Relaxed structures: amorphous Co81B10Mo9

A learned potential made each cell by melting and quenching, and DFT then relaxed it at 0 K.

A cell of the glass, with its volume free (B10Co80Mo9), relaxed in r2SCAN:
99
Lattice="10.2223 0 0 0 10.2223 0 0 0 10.2223" pbc="T T T"
Co 7.832 0.499 0.037
Co 0.61 3.02 0.089
Co 5.545 6.891 0.209
Co 4.632 1.872 0.27
Co 10.202 0.852 0.496
Co 5.694 9.28 0.479
Co 7.354 5.338 0.583
Co 8.639 2.757 1.018
Co 9.269 8.865 0.961
Mo 1.384 7.079 1.086
B 3.819 8.459 1.051
Co 4.959 4.227 1.184
Co 2.347 1.58 1.329
Co 9.693 4.846 1.334
B 2.664 9.817 1.499
Co 7.528 7.497 1.622
Mo 2.127 4.378 1.703
Co 3.673 6.445 1.685
Co 6.462 1.843 1.793
B 7.091 3.882 1.94
Co 4.466 0.174 2.162
Co 0.85 9.838 2.308
Co 8.832 0.728 2.364
Co 0.376 2.371 2.432
Co 6.905 9.741 2.44
Co 4.089 2.531 2.621
Co 5.928 5.837 2.624
Co 9.721 6.833 2.585
Co 5.313 8.006 2.576
Co 2.917 8.448 2.878
Co 8.016 5.358 3.391
Co 9.07 8.898 3.368
Co 0.165 4.613 3.544
Co 5.962 3.684 3.63
Co 3.894 4.821 3.592
Mo 8.338 2.714 3.665
B 3.84 6.845 3.714
Co 2.679 0.596 3.782
Co 1.842 6.269 3.765
Co 5.705 1.286 3.911
Co 2.096 2.969 3.906
Co 7.32 7.685 4.087
Co 0.938 8.401 4.131
Co 0.182 0.755 4.423
Co 5.268 9.362 4.416
B 0.199 2.895 4.724
Mo 7.768 0.254 4.898
Co 9.641 6.562 4.996
Co 5.328 6.941 4.98
B 3.178 4.04 5.226
Co 3.034 8.221 5.229
Co 4.214 2.309 5.271
Co 8.964 4.331 5.505
Co 6.766 2.581 5.632
B 1.516 9.743 5.596
Co 9.558 8.947 5.737
Co 1.247 4.607 5.756
Co 3.296 5.958 5.819
Co 3.52 0.115 5.952
Mo 5.385 4.621 6.034
Co 7.496 6.137 5.996
Co 1.741 1.945 6.082
Co 9.213 2.117 6.234
B 4.788 8.537 6.194
Co 1.198 7.196 6.343
Co 5.76 0.486 6.487
Co 6.818 8.392 6.485
Co 0.284 0.395 7.022
Co 3.146 3.619 7.126
B 3.198 7.548 7.287
Co 7.599 4.031 7.367
Co 9.931 5.492 7.429
Co 8.184 10.043 7.418
Co 5.136 6.863 7.491
Co 9.034 7.591 7.473
Co 5.279 2.711 7.644
Co 7.374 1.806 7.733
Co 2.185 9.291 7.709
Co 0.785 3.361 7.849
Co 3.579 1.266 7.906
Co 2.635 5.699 8.071
Co 4.66 9.111 8.056
Co 7.322 6.065 8.419
Co 0.978 7.42 8.634
Co 9.37 1.901 8.755
Co 1.512 1.183 8.901
Mo 5.046 4.873 8.875
Co 5.862 0.611 8.954
Co 9.796 9.427 8.952
Mo 7.301 8.434 9.156
Co 9.012 4.333 9.292
Co 3.389 7.581 9.453
Mo 2.947 3.398 9.604
Co 0.959 5.255 9.637
Mo 6.731 3.078 9.783
Co 9.246 6.787 9.935
Co 3.56 10.14 9.877
B 3.086 5.58 10.178
Co 1.492 9.216 10.176

A cell of the glass, with its volume free (B10Co82Mo9), relaxed in r2SCAN:
101
Lattice="10.2818 0 0 0 10.2818 0 0 0 10.2818" pbc="T T T"
Co 1.814 3.812 0.134
Co 0.448 8.317 0.095
Co 0.965 6.04 0.252
Co 4.904 1.739 0.538
Co 5.974 6.118 0.477
Co 4.004 9.896 0.466
Co 7.977 7.96 0.64
Co 8.321 5.684 0.862
Co 2.625 7.643 0.924
Co 7.24 1.387 1.14
Mo 10.206 2.039 1.175
Co 5.487 8.259 1.171
Co 4.419 3.925 1.331
Co 9.407 9.925 1.286
Co 1.661 9.999 1.276
Co 8.312 3.418 1.808
Co 0.112 4.65 1.818
Co 9.852 7.183 2.056
Co 2.408 5.203 2.164
Co 5.337 0.146 2.415
Mo 3.161 1.3 2.442
Co 6.488 4.828 2.43
Co 7.352 9.487 2.401
Co 1.697 2.978 2.481
Mo 4.509 6.355 2.54
Co 7.212 7.092 2.74
Co 3.534 8.908 2.714
B 2.359 7.03 2.898
Mo 6.04 2.485 3.001
Co 8.424 1.252 3.138
Co 1.174 8.645 3.09
B 5.634 8.384 3.219
Co 0.523 0.724 3.265
Co 8.824 5.341 3.268
Co 3.802 3.623 3.627
Co 9.231 8.995 3.588
Mo 9.944 3.134 3.949
B 7.705 3.803 3.917
B 1.782 4.274 4.004
Co 0.916 6.138 4.089
B 7.245 5.879 4.441
Co 4.241 1.334 4.526
Co 6.583 0.453 4.591
Co 5.375 6.906 4.733
Co 2.865 7.762 4.736
Co 7.211 8.485 4.719
Co 2.329 10.185 4.664
Co 9.028 7.007 4.827
Co 4.688 9.313 4.755
Co 1.943 2.315 4.928
Co 5.929 4.434 4.861
Co 3.314 5.46 5.008
B 5.694 2.441 5.244
Co 8.831 0.262 5.295
B 0.512 0.856 5.316
Co 7.688 2.382 5.426
Co 0.515 8.893 5.545
Co 8.554 4.595 5.786
Co 1.084 4.528 6.002
Co 3.995 3.262 6.069
B 3.262 1.279 6.293
Co 10.087 2.51 6.34
B 4.967 5.333 6.352
Co 6.898 6.337 6.471
Co 1.706 6.822 6.484
Co 5.305 0.956 6.645
Co 6.014 8.78 6.606
Co 8.557 8.405 6.817
Mo 3.187 9.268 6.868
Co 9.759 6.333 6.964
Co 4.33 7.148 6.97
Co 1.503 0.733 7.097
Mo 6.145 3.579 7.295
Co 9.554 0.46 7.444
Co 3.208 5.123 7.536
Co 7.314 0.156 7.613
Co 2.223 2.952 7.579
B 9.683 4.197 7.551
Co 8.288 2.766 7.864
Co 0.515 8.643 7.89
Co 3.711 1.197 8.409
Co 1.049 4.99 8.428
Co 7.919 5.192 8.356
Co 5.423 5.563 8.476
Co 5.094 9.614 8.568
Co 0.346 2.464 8.743
Co 2.176 7.148 8.706
Mo 6.819 7.62 8.691
Co 6.125 1.643 8.895
Co 4.155 3.4 9.09
Co 9.41 6.787 9.21
Co 8.831 9.238 9.163
Co 2.443 9.459 9.21
Co 0.478 0.299 9.524
Co 4.361 7.619 9.473
Co 8.549 1.318 9.573
Co 9.422 4.07 9.85
Co 3.49 5.512 10.083
Co 2.382 1.632 10.236
Mo 6.654 3.714 10.177
Co 6.713 9.878 10.206

A cell of the glass, with its volume free (B10Co80Mo9), relaxed in r2SCAN:
99
Lattice="10.219 0 0 0 10.219 0 0 0 10.219" pbc="T T T"
Mo 9.001 4.704 0.066
B 3.602 8.09 0.099
Co 0.128 2.323 0.215
B 6.322 1.218 0.338
Co 3.547 4.119 0.335
Co 6.97 6.12 0.29
Co 4.383 1.817 0.393
Co 6.059 3.823 0.581
Co 8.013 2.23 0.673
Co 7.438 9.8 0.765
Co 9.764 0.091 0.874
Co 9.076 7.619 0.88
Co 2.269 0.445 1.03
Co 0.722 6.248 1.206
B 0.608 4.248 1.329
Co 4.702 6.204 1.404
Mo 4.702 9.606 1.431
Co 2.046 2.804 1.511
Co 6.761 7.824 1.841
Co 2.898 7.522 1.947
Co 6.033 1.457 2.253
Co 2.472 5.071 2.308
Co 0.978 8.821 2.278
Co 4.537 3.613 2.431
Co 8.658 5.514 2.359
Co 9.709 3.054 2.494
Co 7.306 3.47 2.59
Co 8.365 1.127 2.764
Co 3.624 1.449 2.85
Co 6.389 5.606 2.828
Co 8.855 9.145 2.779
Mo 0.875 0.924 3.078
Co 10.134 7.141 3.278
Co 4.938 7.679 3.42
Co 3.054 9.415 3.365
Co 6.513 9.699 3.443
Co 0.445 4.957 3.614
B 5.207 2.211 3.908
Co 1.858 3.121 3.889
Co 4.059 5.464 3.933
Co 2.133 7.162 4.136
Mo 7.933 7.349 4.209
Co 5.9 3.984 4.488
Co 8.461 3.967 4.525
B 2.752 0.854 4.561
Co 7.053 1.798 4.614
Co 9.434 1.773 4.785
B 4.396 8.899 4.876
Mo 0.443 9.242 4.857
Co 4.821 0.601 5.107
Co 5.979 6.239 5.092
Co 8.226 9.92 5.148
Co 3.722 2.787 5.2
Co 2.285 5.041 5.412
Co 6.219 8.611 5.588
Co 1.319 1.488 5.677
Mo 9.743 6.057 5.75
Co 0.288 3.616 5.797
Co 3.92 7.157 5.83
Co 2.719 9.353 5.797
Co 4.57 4.748 6.415
Co 7.403 4.97 6.356
B 7.609 7.09 6.444
Co 5.966 2.892 6.524
Co 1.59 7.136 6.458
Co 9.291 8.256 6.701
Co 6.722 0.654 6.833
Co 8.301 2.567 6.824
Co 9.614 0.412 6.968
Co 2.445 3.236 7.172
B 1.073 4.912 7.221
Co 4.691 9.31 7.207
Co 2.342 0.732 7.449
Mo 5.684 6.865 7.534
Co 4.456 1.47 7.575
Co 1.126 9 7.639
Co 9.359 4.499 7.803
Co 2.931 5.559 7.83
Co 7.228 8.846 7.866
Co 0.326 2.472 7.963
Co 3.218 7.803 8.251
Co 8.23 6.611 8.382
Co 4.475 3.557 8.528
Co 6.963 4.496 8.573
Mo 0.451 6.61 8.684
Co 6.498 2.27 8.814
Co 8.397 0.861 8.899
B 8.625 2.916 8.966
Co 5.793 0.065 9.089
Co 0.765 0.487 9.146
Co 9.283 8.889 9.078
Co 2.475 2.19 9.341
Co 3.448 9.961 9.306
Co 4.924 5.648 9.375
Co 1.282 4.33 9.465
B 7.539 8.006 9.788
Co 5.528 8.053 9.77
Co 2.702 6.213 10.134
Mo 1.396 8.486 10.174

A cell of the glass, with its volume free (B10Co82Mo9), relaxed in r2SCAN:
101
Lattice="10.2983 0 0 0 10.2983 0 0 0 10.2983" pbc="T T T"
Co 2.368 3.817 0.093
Co 7.984 5.973 0.216
Co 2.474 1.333 0.374
Co 8.784 2.007 0.377
Co 9.764 4.434 0.404
B 10.115 8.718 0.564
Co 0.506 0.453 0.734
Co 4.823 4.103 0.657
Co 5.754 6.273 0.653
Co 7.285 3.975 1.132
Co 3.354 5.898 1.136
Co 1.608 7.776 1.134
Co 4.18 7.93 1.45
Co 8.66 9.804 1.488
Co 5.285 10.053 1.637
Mo 4.254 1.924 1.828
Co 0.738 2.959 1.774
Co 1.155 5.454 1.753
Co 9.34 7.197 1.801
Mo 6.845 8.097 1.761
Co 2.794 9.796 1.987
Mo 7.01 1.628 2.121
B 8.967 3.2 2.093
Co 3.197 4.096 2.526
Co 0.561 9.365 2.564
Co 7.536 5.631 2.713
Co 9.451 1.272 2.825
Co 5.193 6.049 2.926
Co 5.579 3.738 3.108
Co 1.668 1.347 3.164
Co 9.797 4.817 3.248
Co 0.594 7.212 3.472
Co 6.985 9.825 3.483
B 3.601 0.483 3.595
Mo 2.933 6.814 3.585
Co 4.614 8.923 3.611
Co 8.973 8.79 3.697
Co 7.88 3.374 3.804
Co 1.512 3.934 3.98
Co 5.495 1.139 4.079
Co 6.876 7.51 4.127
Co 2.14 9.35 4.324
Co 3.453 2.415 4.416
Co 8.879 6.507 4.544
Co 10.044 2.683 4.745
Co 10.287 0.206 4.761
Co 7.999 1.193 4.852
Mo 3.919 4.775 5.006
Co 6.759 5.153 5.014
Co 4.968 6.953 5.233
Co 1.076 5.891 5.325
B 3.591 8.338 5.321
Co 5.68 3.046 5.398
Co 0.147 8.222 5.581
Co 5.94 9.174 5.587
Co 3.952 0.177 5.652
Co 1.759 1.265 5.816
Co 8.222 9.339 5.835
Co 9.553 4.692 6.217
Co 7.91 3.066 6.284
Co 1.841 3.765 6.297
Co 6.209 0.986 6.488
B 9.371 6.753 6.455
Co 7.26 7.043 6.466
Co 3.708 2.25 6.879
Co 2.902 6.204 6.873
Mo 2.178 9.113 6.895
Co 5.317 5.492 7.079
Co 10.206 10.189 7.12
Mo 10.207 2.281 7.215
B 7.204 4.789 7.159
Mo 4.603 8.101 7.416
Co 0.728 6.852 7.605
Co 5.909 3.048 7.724
Co 9.053 8.277 7.765
Co 6.877 9.411 7.948
Co 4.387 0.176 8.043
Co 7.974 1.432 8.173
B 2.037 2.87 8.219
Co 3.578 4.353 8.242
Co 8.738 5.866 8.223
Co 1.905 0.833 8.371
Co 0.653 4.532 8.401
B 2.537 7.59 8.425
B 6.011 1.053 8.598
Co 6.681 6.994 8.688
Co 8.358 3.647 8.766
Co 0.846 8.795 9.111
Co 6.242 4.768 9.175
Co 4.24 6.514 9.247
Co 9.36 0.01 9.314
Co 4.012 2.299 9.273
Co 0.498 2.447 9.636
Co 1.982 6.03 9.59
Mo 3.165 9.258 9.831
Co 10.156 6.756 9.908
Co 5.562 8.663 9.874
Co 6.304 2.428 10.046
Co 8.225 8.294 9.962
B 4.986 0.619 10.085
Co 7.06 0.162 10.204
